Relaxed surfaces of Nb2Zr3Ge3 (P63/mcm)

Miller indices refer to the conventional cell with roughly a = 7.9 Å, c = 5.5 Å. A slab's termination, or an adsorbate's site, needn't be the most stable one. Unless it was free, the lattice is the bulk crystal's, which may come from another functional.

A (10-10) slab (12 Ge, 8 Nb and 12 Zr atoms), relaxed in r2SCAN with the first 12 atoms held:
32
Lattice="5.446 0 0 0 7.9442 0 0 0 26.9913" pbc="T T F"
Ge 1.362 2.422 11.694
Ge 4.085 5.523 11.694
Nb 0 0 12.087
Nb 2.723 0 12.087
Zr 4.085 2.951 12.611
Zr 1.362 4.993 12.611
Ge 4.085 0.871 14.38
Zr 1.362 1.93 14.38
Zr 4.085 6.014 14.38
Ge 1.362 7.073 14.38
Zr 4.085 2.951 16.148
Zr 1.362 4.993 16.148
Ge 1.362 3.107 7.509
Ge 4.085 4.837 7.509
Zr 4.085 2.09 7.582
Zr 1.362 5.854 7.582
Zr 1.362 1.007 9.242
Zr 4.085 6.937 9.242
Nb 0 3.972 9.823
Nb 2.723 3.972 9.823
Ge 4.085 1.551 10.19
Ge 1.362 6.393 10.19
Nb 0 0 16.708
Nb 2.723 0 16.708
Ge 1.362 2.409 16.994
Ge 4.085 5.535 16.994
Nb 0 3.972 18.762
Nb 2.723 3.972 18.762
Ge 4.085 1.625 19.162
Ge 1.362 6.319 19.162
Zr 1.362 1.105 19.345
Zr 4.085 6.84 19.345

A (0001) slab (12 Ge, 8 Nb and 12 Zr atoms), relaxed in r2SCAN:
32
Lattice="7.9442 0 0 -3.9721 6.8798 0 0 0 25.8921" pbc="T T F"
Nb 0 4.587 7.726
Ge -1.551 2.694 8.755
Ge 2.415 4.189 8.755
Ge -0.864 6.877 8.755
Zr 1.033 1.803 9.001
Zr -2.927 5.084 9.001
Zr 1.894 6.873 9.001
Nb 3.972 2.293 10.119
Nb 0 4.587 10.263
Ge 4.829 0.011 11.608
Zr -1.014 1.758 11.576
Ge 1.567 2.693 11.608
Ge 5.521 4.176 11.608
Zr 2.956 5.123 11.576
Zr -1.942 6.879 11.576
Nb 3.972 2.293 12.887
Nb 0 4.587 13.005
Zr 5.914 0.001 14.316
Zr 1.016 1.757 14.316
Ge -1.548 2.703 14.284
Ge 2.405 4.187 14.284
Zr 4.986 5.121 14.316
Ge -0.857 6.869 14.284
Nb 3.972 2.293 15.629
Nb 0 4.587 15.773
Zr 2.078 0.007 16.891
Zr 6.899 1.796 16.891
Zr 2.939 5.077 16.891
Ge 4.836 0.003 17.137
Ge 1.557 2.69 17.137
Ge 5.523 4.186 17.137
Nb 3.972 2.293 18.166

A (11-22) slab (30 Ge, 20 Nb and 30 Zr atoms), relaxed in r2SCAN:
80
Lattice="9.6317 0 0 0 13.7597 0 0 0 25.2447" pbc="T T F"
Ge 0.395 0 7.631
Zr 5.03 1.809 7.826
Ge 9.23 4.169 7.845
Ge 9.23 9.59 7.845
Zr 5.03 11.951 7.826
Nb 1.651 2.371 8.173
Ge 3.766 4.17 8.25
Nb 6.572 4.542 8.228
Nb 6.572 9.218 8.228
Ge 3.766 9.59 8.25
Nb 1.651 11.388 8.173
Zr 4.193 6.88 8.323
Zr 8.948 6.88 8.302
Ge 3.097 0 8.481
Zr 8.165 1.752 8.716
Zr 8.165 12.007 8.716
Zr 1.65 5.128 9.73
Ge 6.582 6.88 9.695
Zr 1.65 8.632 9.73
Ge 6.078 2.702 10.208
Ge 6.078 11.058 10.208
Nb 3.264 2.26 10.322
Nb 3.264 11.499 10.322
Zr 0.924 0 10.393
Zr 5.659 0 10.376
Nb 8.068 4.616 10.398
Nb 8.068 9.144 10.398
Ge 0.511 2.713 10.616
Ge 0.511 11.047 10.616
Zr 4.871 5.103 10.912
Zr 4.871 8.656 10.912
Ge 9.619 6.88 11.045
Ge 3.352 0 11.961
Zr 8.027 1.755 12.094
Zr 8.027 12.005 12.094
Ge 2.743 4.18 12.331
Ge 2.743 9.58 12.331
Nb 4.816 2.308 12.622
Nb 0 4.574 12.622
Zr 7.236 6.88 12.585
Nb 0 9.185 12.622
Nb 4.816 11.452 12.622
Zr 2.396 6.88 12.66
Ge 6.889 4.18 12.914
Ge 6.889 9.58 12.914
Zr 1.604 1.755 13.151
Zr 1.604 12.005 13.151
Ge 6.28 0 13.284
Ge 0.012 6.88 14.199
Zr 4.76 5.103 14.333
Zr 4.76 8.656 14.333
Ge 9.121 2.713 14.628
Ge 9.121 11.047 14.628
Nb 1.564 4.616 14.847
Nb 1.564 9.144 14.847
Zr 3.973 0 14.869
Zr 8.707 0 14.851
Nb 6.368 2.26 14.923
Nb 6.368 11.499 14.923
Ge 3.554 2.702 15.037
Ge 3.554 11.058 15.037
Zr 7.982 5.128 15.515
Ge 3.05 6.88 15.549
Zr 7.982 8.632 15.515
Zr 1.466 1.752 16.528
Zr 1.466 12.007 16.528
Ge 6.534 0 16.764
Zr 0.683 6.88 16.943
Zr 5.438 6.88 16.922
Ge 5.866 4.17 16.995
Nb 3.06 4.542 17.017
Nb 3.06 9.218 17.017
Ge 5.866 9.59 16.995
Nb 7.98 2.371 17.071
Nb 7.98 11.388 17.071
Zr 4.602 1.809 17.418
Ge 0.402 4.169 17.4
Ge 0.402 9.59 17.4
Zr 4.602 11.951 17.418
Ge 9.237 0 17.614

A (10-11) slab (18 Ge, 12 Nb and 18 Zr atoms), relaxed in r2SCAN:
48
Lattice="7.9442 0 0 3.9721 8.7745 0 0 0 27.7502" pbc="T T F"
Zr 4.955 3.249 7.713
Ge 2.372 2.435 8.093
Nb 3.916 0.158 8.309
Ge 8.67 6.26 8.485
Zr 5.93 6.251 8.661
Ge 6.375 1.298 8.941
Nb 7.905 3.644 8.861
Zr 1.034 0.538 9.627
Zr 2.935 4.883 9.562
Nb 3.968 1.785 10.329
Ge 5.503 4.143 10.272
Zr 9.898 7.914 10.573
Ge 7.093 7.924 10.699
Nb 7.923 5.252 11.027
Ge 1.56 2.974 11.105
Zr 6.936 2.215 11.7
Zr 4.98 6.568 11.771
Ge 10.354 5.822 12.313
Nb 3.952 3.489 12.466
Ge 4.842 0.82 12.787
Zr 2.026 0.872 12.826
Nb 7.958 6.966 13.165
Ge 6.379 4.639 13.267
Zr 8.958 3.924 13.841
Zr 10.903 8.231 13.909
Ge 5.537 7.516 14.483
Nb 3.959 5.189 14.586
Zr 5.918 2.508 14.924
Ge 3.103 2.56 14.964
Nb 7.964 8.666 15.284
Ge 9.506 6.333 15.437
Zr 1.008 1.165 16.05
Zr 6.936 5.586 15.98
Ge 6.384 0.406 16.645
Nb 3.993 6.903 16.723
Ge 4.823 4.231 17.052
Zr 2.019 4.241 17.177
Nb 3.977 1.595 17.421
Ge 6.414 8.012 17.478
Zr 6.91 2.842 18.123
Zr 8.981 7.272 18.188
Ge 1.569 2.083 18.809
Nb 4.012 8.511 18.889
Zr 5.986 5.903 19.089
Ge 3.246 5.894 19.265
Nb 4.028 3.222 19.441
Ge 5.572 0.945 19.657
Zr 2.989 0.131 20.037

A (10-12) slab (30 Ge, 20 Nb and 30 Zr atoms), relaxed in r2SCAN:
80
Lattice="7.9442 0 0 0 14.7982 0 0 0 27.1044" pbc="T T F"
Ge 6.393 2.056 7.641
Ge 5.523 9.455 7.641
Zr 0.965 1.201 8.036
Zr 3.007 8.6 8.036
Nb 0.051 4.192 8.182
Nb 3.921 11.591 8.182
Ge 0.876 6.835 8.359
Ge 3.096 14.234 8.359
Zr 6.038 6.969 8.625
Zr 5.878 14.368 8.625
Nb 3.971 2.04 8.941
Nb 0.001 9.439 8.941
Zr 2.937 5.258 9.211
Zr 1.035 12.657 9.211
Ge 5.502 4.357 9.258
Ge 6.414 11.756 9.258
Ge 1.573 3.001 10.044
Ge 2.399 10.4 10.044
Zr 6.922 2.162 10.444
Zr 4.994 9.562 10.444
Nb 7.923 5.235 10.588
Nb 3.993 12.634 10.588
Zr 2.043 0.475 10.996
Zr 1.929 7.874 10.996
Ge 4.833 0.503 11.058
Ge 7.083 7.903 11.058
Nb 3.985 3.133 11.415
Nb 7.931 10.532 11.415
Zr 4.975 6.255 11.642
Zr 6.941 13.654 11.642
Ge 2.409 5.393 12.029
Ge 1.563 12.792 12.029
Ge 6.375 4.025 12.573
Ge 5.541 11.424 12.573
Zr 1.009 3.138 12.921
Zr 2.963 10.538 12.921
Nb 0.005 6.274 13.137
Nb 3.967 13.674 13.137
Ge 3.105 1.503 13.552
Zr 5.905 1.503 13.552
Ge 0.867 8.902 13.552
Zr 6.011 8.902 13.552
Nb 3.967 4.131 13.967
Nb 0.005 11.53 13.967
Zr 2.963 7.267 14.183
Zr 1.009 14.666 14.183
Ge 5.541 6.381 14.531
Ge 6.375 13.78 14.531
Ge 1.563 5.012 15.076
Ge 2.409 12.411 15.076
Zr 6.941 4.151 15.462
Zr 4.975 11.55 15.462
Nb 7.931 7.272 15.689
Nb 3.985 14.671 15.689
Ge 4.833 2.503 16.047
Ge 7.083 9.902 16.047
Zr 2.043 2.531 16.108
Zr 1.929 9.93 16.108
Nb 3.993 5.17 16.517
Nb 7.923 12.569 16.517
Zr 6.922 0.844 16.66
Zr 4.994 8.243 16.66
Ge 1.573 0.005 17.06
Ge 2.399 7.404 17.06
Ge 6.414 6.048 17.846
Ge 5.502 13.447 17.846
Zr 1.035 5.147 17.894
Zr 2.937 12.546 17.894
Nb 3.971 0.967 18.164
Nb 0.001 8.366 18.164
Zr 5.878 3.436 18.48
Zr 6.038 10.835 18.48
Ge 3.096 3.57 18.745
Ge 0.876 10.969 18.745
Nb 3.921 6.214 18.923
Nb 0.051 13.613 18.923
Zr 0.965 1.806 19.068
Zr 3.007 9.205 19.068
Ge 6.393 0.951 19.463
Ge 5.523 8.35 19.463
